Relaxed structures: Mg2FeGa3

One point defect at a time was put into Mg2FeGa3: Ga-on-Fe antisite; Mg-on-Ga antisite; H interstitial. The perfect cell has 36 atoms. Its lattice was held, and the atoms relaxed.

Mg2FeGa3 (P63/mmc), spin-polarized, relaxed in r2SCAN:
{"group": "P6_3/mmc", "cell": {"a": 5.249, "c": 8.222}, "sites": [["Fe", "2a", 0, 0, 0], ["Ga", "6h", 0.1654, 0.3309, 0.75], ["Mg", "4f", "1/3", "2/3", 0.0507]]}

A neutral Ga-on-Fe antisite in Mg2FeGa3 (P63/mmc), 36-atom cell, spin-polarized, relaxed in r2SCAN:
{"group": "R-3", "cell": {"a": 9.092, "c": 24.667}, "sites": [["Fe", "3b", 0, 0, 0.5], ["Fe", "6c", 0, 0, 0.1667], ["Fe", "6c", 0, 0, 0.3329], ["Ga", "3a", 0, 0, 0], ["Ga", "18f", 0.0005, 0.1697, 0.0881], ["Ga", "18f", 0.0034, 0.8367, 0.5836], ["Ga", "18f", 0.0046, 0.1674, 0.7501], ["Mg", "18f", 0.0003, 0.6598, 0.0172], ["Mg", "18f", 0.0018, 0.338, 0.185]]}

A neutral Ga-on-Fe antisite in Mg2FeGa3 (P63/mmc), 36-atom cell, spin-polarized, relaxed in PBEsol:
{"group": "R-3", "cell": {"a": 9.018, "c": 24.203}, "sites": [["Fe", "3b", 0, 0, 0.5], ["Fe", "6c", 0, 0, 0.1687], ["Fe", "6c", 0, 0, 0.3336], ["Ga", "3a", 0, 0, 0], ["Ga", "18f", 0.0018, 0.1689, 0.9105], ["Ga", "18f", 0.0028, 0.8369, 0.7494], ["Ga", "18f", 0.0028, 0.1657, 0.5835], ["Mg", "18f", 0.0002, 0.6585, 0.983], ["Mg", "18f", 0.0017, 0.6631, 0.1851]]}

A neutral Mg-on-Ga antisite in Mg2FeGa3 (P63/mmc), 36-atom cell, spin-polarized, relaxed in r2SCAN:
{"group": "C2", "cell": {"a": 15.748, "b": 9.092, "c": 9.755, "beta": 122.56}, "sites": [["Fe", "4c", 0.0839, 0.9173, 0.7496], ["Fe", "4c", 0.085, 0.4089, 0.2554], ["Fe", "4c", 0.2491, 0.4178, 0.7502], ["Ga", "2b", 0, 0.7509, 0.5], ["Ga", "4c", 0.0822, 0.9989, 0.4989], ["Ga", "4c", 0.0824, 0.3346, 0.0001], ["Ga", "4c", 0.0835, 0.4984, 0.4995], ["Ga", "4c", 0.0836, 0.8384, 0.9999], ["Ga", "4c", 0.1656, 0.0839, 0.9994], ["Ga", "4c", 0.1676, 0.2486, 0.5038], ["Ga", "4c", 0.2491, 0.835, 0.9995], ["Ga", "4c", 0.2497, 0.4971, 0.5006], ["Mg", "2a", 0, 0.5857, 0], ["Mg", "4c", 0.0661, 0.2499, 0.6996], ["Mg", "4c", 0.0665, 0.0843, 0.1995], ["Mg", "4c", 0.1012, 0.5835, 0.8002], ["Mg", "4c", 0.1019, 0.753, 0.306], ["Mg", "4c", 0.2335, 0.7494, 0.6995], ["Mg", "4c", 0.2343, 0.5828, 0.1997]]}

A neutral Mg-on-Ga antisite in Mg2FeGa3 (P63/mmc), 36-atom cell, spin-polarized, relaxed in PBEsol:
{"group": "C2", "cell": {"a": 15.62, "b": 9.018, "c": 9.602, "beta": 122.84}, "sites": [["Fe", "4c", 0.084, 0.9167, 0.7502], ["Fe", "4c", 0.0847, 0.4069, 0.2547], ["Fe", "4c", 0.2488, 0.4167, 0.7492], ["Ga", "2b", 0, 0.7527, 0.5], ["Ga", "4c", 0.0817, 0.3357, 0.0003], ["Ga", "4c", 0.0817, 0.9976, 0.4997], ["Ga", "4c", 0.0844, 0.4978, 0.4988], ["Ga", "4c", 0.0844, 0.8405, 0.0006], ["Ga", "4c", 0.1669, 0.0817, 0.0003], ["Ga", "4c", 0.1672, 0.2504, 0.5033], ["Ga", "4c", 0.2481, 0.4968, 0.4993], ["Ga", "4c", 0.2483, 0.8352, 0.0003], ["Mg", "2a", 0, 0.585, 0], ["Mg", "4c", 0.0668, 0.2497, 0.7016], ["Mg", "4c", 0.0675, 0.0862, 0.202], ["Mg", "4c", 0.1007, 0.5826, 0.7975], ["Mg", "4c", 0.1012, 0.7555, 0.304], ["Mg", "4c", 0.234, 0.7491, 0.7013], ["Mg", "4c", 0.2353, 0.5821, 0.2017]]}

A neutral H interstitial in Mg2FeGa3 (P63/mmc), 36-atom cell, spin-polarized, relaxed in r2SCAN:
37
Lattice="-7.8741 4.5461 0 -7.8741 -4.5461 0 5.2494 0 8.2224" pbc="T T T"
Fe -10.525 -0.005 0.023
Fe -5.292 0.005 0.02
Fe -0.033 0 0.027
Mg -2.669 -1.523 0.441
Mg -5.321 3.013 0.425
Mg -7.912 -1.502 0.452
Ga -11.897 0.666 1.953
Ga -6.61 -3.801 2.085
Ga -10.539 -1.5 2.104
Ga -5.277 -1.509 2.064
Ga -6.597 0.739 2.077
Ga -3.987 0.745 2.078
Ga -9.238 0.762 2.064
Ga -1.331 0.779 2.078
Ga -7.933 3.047 2.079
H -3.541 -3.249 3.721
Mg -7.944 -1.485 3.716
Mg -2.624 -1.418 3.735
Mg -5.31 3.018 3.722
Fe -10.57 0.048 4.135
Fe -5.285 -0.017 4.131
Fe -0.044 0.015 4.139
Mg -7.922 1.518 4.544
Mg -5.372 -3.01 4.581
Mg -2.677 1.568 4.562
Ga -2.624 -3.039 6.229
Ga -3.998 -0.775 6.199
Ga -9.254 -0.746 6.169
Ga -6.596 -0.746 6.197
Ga -1.348 -0.737 6.196
Ga 1.261 -0.744 6.194
Ga -5.282 1.498 6.188
Ga -0.061 1.515 6.192
Ga -3.979 3.81 6.199
Mg -5.286 -3.021 7.842
Mg -7.932 1.529 7.794
Mg -2.676 1.522 7.825

A neutral H interstitial in Mg2FeGa3 (P63/mmc), 36-atom cell, spin-polarized, relaxed in PBEsol:
37
Lattice="-7.8101 4.5092 0 -7.8101 -4.5092 0 5.2067 0 8.0677" pbc="T T T"
Fe -10.438 -0.005 0.018
Fe -5.254 -0.001 0.017
Fe -0.044 -0.004 0.016
Mg -7.843 -1.487 0.43
Mg -2.651 -1.495 0.419
Mg -5.272 2.982 0.407
Ga -11.779 0.665 1.943
Ga -6.568 -3.782 2.034
Ga -10.434 -1.482 2.042
Ga -5.222 -1.488 2.024
Ga -6.535 0.723 2.032
Ga -9.181 0.75 2.024
Ga -3.978 0.752 2.026
Ga -1.31 0.763 2.033
Ga -7.865 3.032 2.035
Mg -7.871 -1.481 3.648
Mg -2.594 -1.372 3.654
Mg -5.262 3.005 3.658
H -3.469 -3.193 3.832
Fe -10.478 0.031 4.047
Fe -5.242 -0.015 4.047
Fe -0.044 0.008 4.057
Mg -7.859 1.51 4.444
Mg -5.374 -2.982 4.473
Mg -2.658 1.539 4.457
Ga -2.612 -3.028 6.111
Ga -3.981 -0.773 6.067
Ga -9.188 -0.743 6.056
Ga -6.543 -0.718 6.076
Ga -1.321 -0.739 6.078
Ga 1.236 -0.733 6.078
Ga -5.23 1.473 6.067
Ga -0.069 1.483 6.075
Ga -3.938 3.784 6.077
Mg -5.257 -2.999 7.689
Mg -7.866 1.517 7.666
Mg -2.657 1.496 7.685
